Relaxed structures: P63/mmc PtSn(10-11) on P21/m Pt6Si5(001)

4 cells of PtSn(10-11) on 5 of Pt6Si5(001), with [2-1-1-3] along [1-10]; the film is strained by +3.9% and −3.1% in the plane and +0.0% along its normal. The learned potential PET-MAD placed the film on the substrate, for up to three pairs of terminations. DFT then relaxed up to 6 Å on each side of the interface, with the rest of the substrate held and the rest of the film rigid, and the same atoms of each slab alone.

The interface (92 Pt, 50 Si and 32 Sn atoms), relaxed in r2SCAN+rVV10:
174
Lattice="3.5181 6.1741 0 -14.0724 6.1741 0 0 0 40.32" pbc="T T F"
Pt -7.912 4.612 7.382
Pt -4.394 4.612 7.382
Pt -0.876 4.612 7.382
Pt -11.43 10.786 7.382
Pt -7.912 10.786 7.382
Si -0.875 0.788 7.504
Pt -2.635 2.346 7.547
Pt 0.883 2.346 7.547
Si -11.429 6.962 7.504
Si -7.911 6.962 7.504
Si -4.393 6.962 7.504
Si -0.875 6.962 7.504
Pt -9.671 8.52 7.547
Pt -6.153 8.52 7.547
Pt -2.635 8.52 7.547
Si -9.672 4.36 8.92
Si -6.154 4.36 8.92
Si -2.636 4.36 8.92
Si 0.882 4.36 8.92
Si -9.672 10.534 8.92
Si -2.639 1.571 9.755
Si 0.879 1.571 9.755
Pt -11.436 5.979 9.845
Pt -7.918 5.979 9.845
Pt -4.4 5.979 9.845
Pt -0.882 5.979 9.845
Pt 2.636 5.979 9.845
Si -9.675 7.745 9.755
Si -6.157 7.745 9.755
Si -2.639 7.745 9.755
Pt -4.399 1.985 11.428
Pt -0.881 1.985 11.428
Pt -9.675 4.264 11.354
Pt -6.157 4.264 11.354
Pt -2.639 4.264 11.354
Pt 0.879 4.264 11.354
Pt -11.436 8.159 11.428
Pt -7.918 8.159 11.428
Pt -4.399 8.159 11.428
Pt -9.675 10.438 11.354
Si -11.434 5.726 12.276
Si -7.916 5.726 12.276
Si -4.398 5.726 12.276
Si -0.88 5.726 12.276
Si 2.639 5.726 12.276
Si -2.639 2.625 13.134
Si 0.879 2.625 13.134
Si -9.675 8.799 13.134
Si -6.157 8.799 13.134
Si -2.639 8.799 13.134
Pt -0.879 1.218 14.148
Pt -9.675 4.956 14.099
Pt -6.157 4.956 14.099
Pt -2.639 4.956 14.099
Pt 0.879 4.956 14.099
Pt -11.434 7.393 14.148
Pt -7.916 7.393 14.148
Pt -4.398 7.393 14.148
Pt -0.879 7.393 14.148
Pt -9.675 11.13 14.099
Si -7.916 3.55 15.113
Si -4.398 3.55 15.113
Si -0.879 3.549 15.113
Si -11.434 9.724 15.113
Si -7.916 9.724 15.113
Si -13.193 6.623 15.971
Si -9.675 6.623 15.971
Si -6.157 6.623 15.971
Si -2.639 6.623 15.971
Si 0.88 6.623 15.971
Pt -6.253 4.201 16.814
Pt -2.579 4.221 16.816
Pt 0.855 4.212 16.809
Pt -7.885 8.079 16.846
Pt -9.625 10.423 16.802
Pt -6.119 10.374 16.808
Pt -0.878 1.909 16.898
Pt -4.403 8.043 16.906
Pt -11.432 8.114 16.878
Pt -0.903 8.084 16.882
Si -4.436 4.34 18.361
Pt -9.666 6.403 18.376
Pt -6.131 6.363 18.438
Pt 0.904 6.359 18.425
Pt -13.213 6.458 18.431
Si -11.401 10.665 18.413
Si -7.888 10.822 18.416
Si -7.976 4.539 18.543
Si -0.87 4.551 18.519
Pt -2.708 6.326 18.513
Si -7.947 7.959 19.206
Si -0.82 1.834 19.345
Si -0.957 7.822 19.321
Si -11.344 7.973 19.309
Si -4.453 7.948 19.353
Pt -4.533 3.623 20.598
Si -6.249 5.266 20.587
Pt -7.958 9.95 20.558
Si -9.58 11.575 20.629
Si 0.935 5.214 20.671
Pt -11.307 9.938 20.687
Pt -7.941 3.696 20.813
Pt -0.863 3.761 20.79
Si -2.754 5.168 20.795
Pt -2.637 1.333 20.861
Pt -9.58 7.524 20.905
Pt -6.35 7.65 20.895
Pt -13.03 7.735 20.947
Pt -2.742 7.495 21.038
Si -9.721 5.197 21.175
Pt -4.803 5.863 22.37
Pt 3.145 5.919 22.523
Pt -2.788 3.205 22.697
Pt -7.967 8.764 22.87
Sn -0.707 7.212 23.195
Sn -6.756 4.259 23.392
Sn 1.866 3.872 23.451
Pt -9.463 4.33 23.559
Sn -9.75 7.006 23.555
Pt -0.665 4.542 23.748
Pt -12.358 7.442 23.728
Pt -3.271 7.739 23.73
Sn -0.934 1.867 24.035
Sn -5.93 7.691 24.037
Sn -8.834 10.943 24.033
Sn -3.271 5.097 24.356
Pt -5.036 3.084 25.162
Pt -7.837 6.024 25.236
Pt 1.012 6.121 25.154
Pt -10.479 9.034 25.277
Sn -9.612 4.217 26.368
Sn -3.322 7.486 26.439
Sn -0.714 4.318 26.453
Sn -12.248 7.3 26.452
Pt -0.844 1.5 26.738
Pt -6.07 7.597 26.746
Pt -8.788 10.706 26.754
Pt -3.442 4.515 26.864
Sn 2.598 4.837 26.944
Sn -3.54 1.723 26.964
Sn -6.153 4.814 26.968
Sn -8.771 7.896 27.012
Pt 0.871 3.046 28.222
Pt -10.563 6.133 28.222
Pt -1.768 6.133 28.222
Pt -4.406 9.22 28.222
Sn -0.871 1.252 29.456
Sn -3.51 4.339 29.456
Sn -6.148 7.426 29.456
Sn -8.787 10.513 29.456
Pt -6.208 4.626 29.692
Pt 2.587 4.626 29.692
Pt -8.847 7.713 29.692
Pt -0.052 7.713 29.692
Sn -8.918 4.899 29.969
Sn -0.122 4.899 29.969
Sn -11.556 7.986 29.969
Sn -2.761 7.986 29.969
Pt -1.913 3.078 31.273
Pt -13.347 6.166 31.273
Pt -4.552 6.165 31.273
Pt -7.19 9.252 31.273
Sn -6.235 4.373 32.451
Sn -8.874 7.46 32.451
Sn -0.079 7.46 32.451
Sn -11.512 10.547 32.451
Pt -8.844 4.791 32.577
Pt -0.048 4.791 32.577
Pt -11.482 7.879 32.577
Pt -2.687 7.878 32.577
Sn -0.059 2.043 32.943
Sn -11.493 5.13 32.943
Sn -2.698 5.13 32.943
Sn -5.337 8.217 32.943

The strained slab of P63/mmc PtSn(10-11) alone (32 Pt and 32 Sn atoms), relaxed in r2SCAN+rVV10:
64
Lattice="3.5181 6.1741 0 -14.0724 6.1741 0 0 0 24" pbc="T T F"
Pt -2.657 2.792 6.864
Pt -5.295 5.879 6.864
Pt -7.934 8.966 6.865
Pt -10.572 12.053 6.864
Sn -6.976 4.081 7.599
Sn 1.819 4.081 7.599
Sn -9.615 7.168 7.599
Sn -0.82 7.168 7.599
Pt -9.593 4.48 8.037
Pt -0.798 4.48 8.036
Pt -12.232 7.568 8.037
Pt -3.436 7.568 8.036
Sn -0.836 1.702 8.291
Sn -3.475 4.789 8.291
Sn -6.114 7.876 8.291
Sn -8.752 10.964 8.291
Pt -5.24 2.957 9.495
Pt -7.879 6.044 9.495
Pt 0.916 6.044 9.495
Pt -10.518 9.131 9.495
Sn -9.605 4.27 10.703
Sn -0.81 4.27 10.703
Sn -12.244 7.357 10.703
Sn -3.448 7.357 10.703
Pt -0.87 1.478 10.966
Pt -3.509 4.565 10.966
Pt -6.147 7.652 10.966
Pt -8.786 10.739 10.966
Sn -3.565 1.761 11.219
Sn -6.203 4.848 11.219
Sn 2.592 4.848 11.219
Sn -8.842 7.935 11.219
Pt 0.832 3.055 12.453
Pt -10.601 6.142 12.453
Pt -1.806 6.142 12.453
Pt -4.445 9.229 12.453
Sn -0.91 1.26 13.687
Sn -3.548 4.347 13.687
Sn -6.187 7.434 13.687
Sn -8.825 10.521 13.687
Pt -6.247 4.634 13.923
Pt 2.549 4.634 13.923
Pt -8.885 7.721 13.923
Pt -0.09 7.721 13.923
Sn -8.956 4.907 14.201
Sn -0.161 4.907 14.201
Sn -11.594 7.994 14.201
Sn -2.799 7.994 14.201
Pt -1.952 3.087 15.504
Pt -13.385 6.174 15.504
Pt -4.59 6.174 15.504
Pt -7.229 9.261 15.504
Sn -6.274 4.381 16.682
Sn -8.912 7.469 16.682
Sn -0.117 7.468 16.682
Sn -11.551 10.556 16.682
Pt -8.882 4.8 16.808
Pt -0.086 4.8 16.808
Pt -11.52 7.887 16.808
Pt -2.725 7.887 16.808
Sn -0.098 2.051 17.174
Sn -11.532 5.138 17.174
Sn -2.736 5.138 17.174
Sn -5.375 8.225 17.174

The interface (92 Pt, 50 Si and 32 Sn atoms), relaxed in r2SCAN+rVV10:
174
Lattice="3.5181 6.1741 0 -14.0724 6.1741 0 0 0 40.32" pbc="T T F"
Si -6.152 3.258 7.232
Si -2.634 3.258 7.232
Si 0.884 3.258 7.232
Si -9.671 9.432 7.232
Si -6.152 9.432 7.232
Pt -7.911 4.916 7.816
Pt -4.393 4.916 7.816
Pt -0.875 4.916 7.816
Pt 2.643 4.916 7.816
Si -13.189 6.887 7.802
Si -9.671 6.887 7.802
Si -6.153 6.887 7.802
Si -2.635 6.887 7.802
Si 0.883 6.887 7.802
Pt -7.911 11.09 7.816
Pt -0.882 0.927 9.526
Pt -11.436 7.101 9.526
Pt -7.918 7.101 9.526
Pt -4.4 7.101 9.526
Pt -0.882 7.101 9.526
Pt -6.155 3.326 9.602
Pt -2.637 3.326 9.602
Pt 0.882 3.326 9.602
Pt -9.673 9.5 9.602
Pt -6.155 9.5 9.602
Si -7.913 4.798 10.365
Si -4.395 4.798 10.365
Si -0.877 4.798 10.365
Si 2.641 4.798 10.365
Si -7.913 10.972 10.365
Si -2.637 1.645 11.263
Si 0.881 1.645 11.263
Si -9.673 7.819 11.263
Si -6.155 7.819 11.263
Si -2.637 7.819 11.263
Pt -6.157 4.007 12.252
Pt -2.639 4.007 12.252
Pt 0.879 4.007 12.252
Pt -11.434 6.444 12.301
Pt -7.916 6.444 12.301
Pt -4.398 6.444 12.301
Pt -0.88 6.444 12.301
Pt 2.639 6.444 12.301
Pt -9.675 10.181 12.252
Pt -6.157 10.181 12.252
Si -4.398 2.601 13.266
Si -0.879 2.601 13.266
Si -11.434 8.775 13.266
Si -7.916 8.775 13.266
Si -4.398 8.775 13.266
Si -9.675 5.674 14.124
Si -6.157 5.674 14.124
Si -2.639 5.674 14.124
Si 0.879 5.674 14.124
Si -9.675 11.848 14.124
Pt -0.879 0.954 15.028
Pt -6.157 3.282 14.954
Pt -2.639 3.282 14.954
Pt 0.879 3.282 14.954
Pt -11.434 7.128 15.028
Pt -7.916 7.128 15.028
Pt -4.398 7.128 15.028
Pt -0.88 7.128 15.028
Pt -9.675 9.457 14.954
Pt -6.157 9.457 14.954
Si -7.918 3.579 16.607
Si -4.371 3.626 16.628
Si -0.906 3.608 16.599
Pt -9.689 5.408 16.602
Pt -6.164 5.432 16.61
Pt 0.878 5.434 16.613
Pt -2.634 5.462 16.569
Si -11.424 9.73 16.606
Si -7.941 9.754 16.628
Pt -9.694 11.599 16.576
Si -0.869 0.843 17.402
Si -11.451 6.952 17.424
Si -7.903 6.974 17.432
Si -4.384 6.993 17.438
Si -0.85 7.013 17.421
Pt -4.299 2.76 18.831
Pt -0.915 2.773 18.785
Pt -11.413 8.886 18.813
Pt -7.94 8.88 18.818
Pt -4.365 8.939 18.817
Si 0.899 4.281 18.892
Si -6.175 10.4 19.035
Si -6.076 4.311 19.092
Pt -13.229 6.547 19.069
Pt -9.671 6.56 19.101
Pt -6.082 6.626 19.125
Pt -2.592 6.631 19.078
Pt 0.945 6.632 19.141
Si -9.698 10.43 19.241
Si -2.627 4.342 19.274
Pt -0.715 4.9 20.707
Pt -7.921 4.99 20.706
Pt 2.487 4.973 20.804
Pt -7.871 11.006 20.769
Pt 0.801 2.361 20.917
Si -11.42 7.185 20.876
Si -0.645 7.335 20.88
Pt -6.014 2.686 20.987
Pt -4.378 5.131 20.998
Si -8.313 7.236 21.069
Si -4.383 7.437 21.121
Si -1.119 1.121 21.197
Pt -6.423 8.589 21.182
Pt -9.863 9.014 21.352
Pt -2.651 2.931 21.481
Pt -2.114 6.492 22.546
Pt -10.267 6.603 22.822
Pt -4.366 9.413 22.808
Pt 0.902 3.851 22.962
Sn -6.309 5.288 23.232
Sn 2.768 5.494 23.538
Sn -3.854 1.99 23.709
Pt -1.088 1.985 23.711
Sn -8.852 8.582 23.817
Pt -3.777 4.751 23.856
Pt -6.314 7.912 23.978
Pt -8.766 11.247 23.953
Sn -12.378 7.806 24.198
Sn -9.68 4.447 24.265
Sn -1.131 4.701 24.271
Sn -3.674 7.472 24.414
Pt -8.059 6.353 25.349
Pt -5.47 3.261 25.407
Pt 0.851 6.365 25.358
Pt -10.649 9.664 25.456
Sn -0.953 2.039 26.517
Sn -3.678 5.023 26.581
Sn -6.271 8.135 26.646
Sn -8.846 11.349 26.643
Pt -9.699 4.793 26.94
Pt -0.958 4.861 26.936
Pt -12.327 7.948 26.919
Pt -3.541 7.866 26.996
Sn -7.017 4.558 27.148
Sn -9.646 7.647 27.128
Sn -0.819 7.627 27.138
Sn 1.727 4.569 27.197
Pt 0.024 0.147 28.396
Pt -2.614 3.234 28.396
Pt -5.253 6.321 28.396
Pt -7.891 9.408 28.396
Sn -9.667 5.029 29.63
Sn -0.872 5.029 29.63
Sn -12.306 8.116 29.63
Sn -3.511 8.116 29.63
Pt -6.969 4.742 29.866
Pt 1.827 4.742 29.866
Pt -9.607 7.829 29.866
Pt -0.812 7.829 29.866
Sn -1.621 1.382 30.144
Sn -4.26 4.469 30.144
Sn -6.898 7.556 30.144
Sn -9.537 10.643 30.144
Pt 0.17 3.202 31.447
Pt -11.264 6.289 31.447
Pt -2.469 6.289 31.447
Pt -5.107 9.376 31.447
Sn -4.304 1.907 32.625
Sn -6.942 4.994 32.625
Sn 1.853 4.994 32.625
Sn -9.581 8.082 32.625
Pt -1.695 1.489 32.751
Pt -4.334 4.576 32.751
Pt -6.972 7.663 32.751
Pt -9.611 10.75 32.751
Sn -1.684 4.238 33.117
Sn -13.118 7.325 33.117
Sn -4.322 7.325 33.117
Sn -6.961 10.412 33.117

The interface (92 Pt, 50 Si and 32 Sn atoms), relaxed in r2SCAN+rVV10:
174
Lattice="3.5181 6.1741 0 -14.0724 6.1741 0 0 0 40.32" pbc="T T F"
Pt -4.389 2.641 7.339
Pt -0.871 2.641 7.339
Si -6.147 4.181 7.329
Si -2.629 4.181 7.329
Si 0.889 4.181 7.329
Pt -11.425 8.815 7.339
Pt -7.907 8.815 7.339
Pt -4.389 8.815 7.339
Si -9.665 10.355 7.329
Si -6.147 10.355 7.329
Pt -13.187 6.499 7.766
Pt -9.669 6.499 7.766
Pt -6.151 6.499 7.766
Pt -2.633 6.499 7.766
Pt 0.885 6.499 7.766
Si -0.873 0.949 9.336
Pt -7.915 4.784 9.289
Pt -4.397 4.784 9.289
Pt -0.879 4.784 9.289
Pt 2.639 4.784 9.289
Si -11.428 7.123 9.336
Si -7.91 7.123 9.336
Si -4.391 7.123 9.336
Si -0.873 7.123 9.336
Pt -7.915 10.958 9.289
Pt -2.634 2.506 9.636
Pt 0.884 2.506 9.636
Pt -9.671 8.681 9.636
Pt -6.152 8.681 9.636
Pt -2.634 8.681 9.636
Si -9.674 4.447 10.991
Si -6.156 4.447 10.991
Si -2.638 4.447 10.991
Si 0.88 4.447 10.991
Si -9.674 10.621 10.991
Si -2.639 1.69 11.834
Si 0.88 1.69 11.834
Pt -11.435 5.998 11.796
Pt -7.917 5.998 11.796
Pt -4.399 5.998 11.796
Pt -0.881 5.998 11.796
Pt 2.637 5.998 11.796
Si -9.675 7.864 11.834
Si -6.157 7.864 11.834
Si -2.639 7.864 11.834
Pt -9.675 4.272 13.39
Pt -6.157 4.272 13.39
Pt -2.639 4.272 13.39
Pt 0.88 4.272 13.39
Pt -9.675 10.446 13.39
Pt -4.398 1.943 13.465
Pt -0.879 1.943 13.465
Pt -11.434 8.117 13.465
Pt -7.916 8.117 13.465
Pt -4.398 8.117 13.465
Si -11.434 5.726 14.294
Si -7.916 5.726 14.294
Si -4.398 5.726 14.294
Si -0.88 5.726 14.294
Si 2.639 5.726 14.294
Si -2.639 2.625 15.153
Si 0.879 2.625 15.153
Si -9.675 8.799 15.153
Si -6.157 8.799 15.153
Si -2.639 8.799 15.153
Pt -0.86 1.219 16.141
Pt -6.2 4.929 16.127
Pt -9.668 4.964 16.122
Pt -2.641 4.96 16.105
Pt -7.918 7.373 16.129
Pt -4.403 7.374 16.14
Pt -0.869 7.357 16.129
Pt -9.666 11.142 16.124
Pt 0.914 4.921 16.172
Pt -11.418 7.415 16.222
Si -4.356 3.508 17.06
Si -7.878 9.68 17.062
Si -7.939 3.601 17.227
Si -0.906 3.594 17.159
Si -11.369 9.773 17.209
Si -13.196 6.705 17.922
Si -2.646 6.652 17.927
Si -6.123 6.532 18.029
Si 0.911 6.526 18.075
Si -9.71 6.626 18.062
Pt -1 1.908 18.844
Pt -5.915 4.192 18.815
Pt -7.881 7.973 18.805
Pt -0.758 8.018 18.803
Pt -4.47 8.074 18.839
Pt -9.373 10.332 18.836
Pt -2.768 4.303 18.856
Pt -9.858 4.357 18.867
Pt 0.775 4.325 18.973
Pt -11.374 8.186 18.996
Si -7.919 4.378 20.278
Pt -13.288 6.411 20.256
Pt -2.585 6.61 20.34
Si -11.332 10.523 20.275
Si -1.029 4.58 20.524
Pt -6.403 6.246 20.557
Si -7.919 11.072 20.646
Si -4.347 4.782 20.692
Pt -9.356 6.392 20.897
Si -4.808 2.441 21.131
Pt 0.153 6.657 21.118
Si -7.638 8.152 21.123
Si -1.217 1.503 21.203
Si -3.971 8.492 21.261
Si -11.443 7.601 21.409
Pt -1.43 3.454 22.521
Pt -4.417 6.536 22.47
Pt -7.171 9.906 22.532
Pt 0.519 0.934 22.83
Sn 2.572 4.958 22.99
Pt -2.646 8.552 23.377
Sn -3.422 1.99 23.526
Sn -6.361 5.072 23.461
Pt -11.35 8.512 23.643
Pt 0.071 5.499 23.724
Sn -8.788 8.116 23.677
Pt -8.967 5.425 23.757
Sn -2.593 5.538 24.044
Sn -5.333 8.681 24.104
Sn -11.626 5.739 24.164
Sn 0.217 2.928 24.468
Pt -1.621 0.891 25.151
Pt -4.513 3.863 25.197
Pt -9.83 10.135 25.248
Pt -7.138 6.914 25.38
Sn -2.723 8.253 26.383
Sn -8.92 5.127 26.468
Sn 0.03 5.365 26.451
Sn -11.489 8.296 26.511
Pt -2.729 5.445 26.758
Pt -11.6 5.474 26.834
Pt -5.384 8.524 26.8
Pt -0.138 2.351 26.947
Sn -2.832 2.647 26.984
Sn -5.419 5.707 27.036
Sn -8.122 8.88 27.028
Sn -10.779 11.94 27.039
Pt -7.235 3.978 28.273
Pt 1.56 3.978 28.273
Pt -9.873 7.065 28.273
Pt -1.078 7.065 28.273
Sn -0.182 2.183 29.507
Sn -11.616 5.27 29.507
Sn -2.82 5.27 29.507
Sn -5.459 8.357 29.507
Pt -2.88 2.47 29.743
Pt -5.519 5.557 29.743
Pt -8.158 8.645 29.743
Pt -10.796 11.732 29.743
Sn -5.589 2.743 30.021
Sn -8.228 5.83 30.021
Sn 0.567 5.83 30.021
Sn -10.867 8.917 30.021
Pt -1.224 4.01 31.324
Pt -12.658 7.097 31.324
Pt -3.862 7.097 31.324
Pt -6.501 10.184 31.324
Sn -2.907 2.218 32.502
Sn -5.546 5.305 32.502
Sn -8.184 8.392 32.502
Sn -10.823 11.479 32.502
Pt -5.515 2.636 32.628
Pt -8.154 5.723 32.628
Pt 0.641 5.723 32.628
Pt -10.793 8.81 32.628
Sn 0.63 2.974 32.994
Sn -10.804 6.061 32.994
Sn -2.009 6.061 32.994
Sn -4.647 9.149 32.994
